Relaxed structures: CF on BiClTe

In the stack, the two sheets are strained by up to about 3% to share a cell.

The stack (Bi7C38Cl7F38Te7), relaxed in r2SCAN+rVV10:
97
Lattice="11.2325 0 0 5.6162 9.7276 0 0 0 23.8898" pbc="T T F"
Cl 4.814 0.926 7
Cl 12.035 2.317 7
Cl 8.024 3.706 7
Cl 4.011 5.096 7
Cl 11.232 6.485 7.001
Cl 7.221 7.875 7
Cl 14.441 9.264 7
Bi 0 0 8.623
Bi 7.221 1.39 8.623
Bi 3.209 2.779 8.623
Bi 10.43 4.169 8.623
Bi 6.419 5.559 8.623
Bi 13.639 6.948 8.623
Bi 9.628 8.338 8.623
Te 2.406 0.463 10.39
Te 9.628 1.852 10.39
Te 5.616 3.243 10.39
Te 12.837 4.632 10.39
Te 8.825 6.022 10.39
Te 4.814 7.412 10.389
Te 12.035 8.801 10.39
F 10.065 -0.001 13.651
F 3.266 0.511 13.653
F 7.699 1.023 13.651
F 0.901 1.535 13.652
F 5.335 2.047 13.652
F 9.769 2.56 13.653
F 2.97 3.071 13.651
F 7.405 3.583 13.652
F 11.838 4.095 13.653
F 5.04 4.607 13.652
F 9.473 5.119 13.653
F 13.908 5.632 13.652
F 7.108 6.143 13.652
F 11.542 6.655 13.651
F 4.744 7.167 13.654
F 9.178 7.679 13.652
F 13.612 8.191 13.652
F 6.813 8.703 13.652
F 11.247 9.215 13.653
C 10.065 -0.001 15.03
C 3.266 0.511 15.031
C 7.7 1.023 15.03
C 0.901 1.535 15.03
C 5.335 2.047 15.031
C 9.769 2.56 15.032
C 2.97 3.071 15.03
C 7.404 3.583 15.03
C 11.838 4.095 15.031
C 5.039 4.607 15.031
C 9.473 5.119 15.031
C 13.907 5.631 15.03
C 7.108 6.143 15.03
C 11.542 6.655 15.03
C 4.744 7.167 15.032
C 9.178 7.679 15.03
C 13.612 8.191 15.03
C 6.813 8.703 15.03
C 11.247 9.215 15.031
C 0.31 0.17 15.513
C 4.744 0.682 15.514
C 9.178 1.194 15.514
C 2.379 1.706 15.514
C 6.813 2.218 15.514
C 11.247 2.73 15.514
C 4.448 3.242 15.513
C 8.882 3.754 15.514
C 13.316 4.266 15.514
C 6.517 4.778 15.513
C 10.951 5.29 15.514
C 4.153 5.802 15.514
C 8.587 6.314 15.513
C 13.021 6.826 15.513
C 6.222 7.338 15.514
C 10.656 7.85 15.514
C 15.09 8.362 15.514
C 8.291 8.874 15.514
C 12.725 9.386 15.514
F 0.31 0.17 16.889
F 4.744 0.682 16.89
F 9.178 1.194 16.89
F 2.379 1.706 16.89
F 6.813 2.218 16.89
F 11.247 2.73 16.89
F 4.448 3.242 16.889
F 8.882 3.754 16.89
F 13.316 4.265 16.889
F 6.518 4.778 16.89
F 10.951 5.29 16.89
F 4.153 5.802 16.89
F 8.586 6.314 16.889
F 13.02 6.826 16.89
F 6.222 7.337 16.89
F 10.656 7.849 16.89
F 15.089 8.362 16.89
F 8.291 8.874 16.889
F 12.725 9.386 16.889
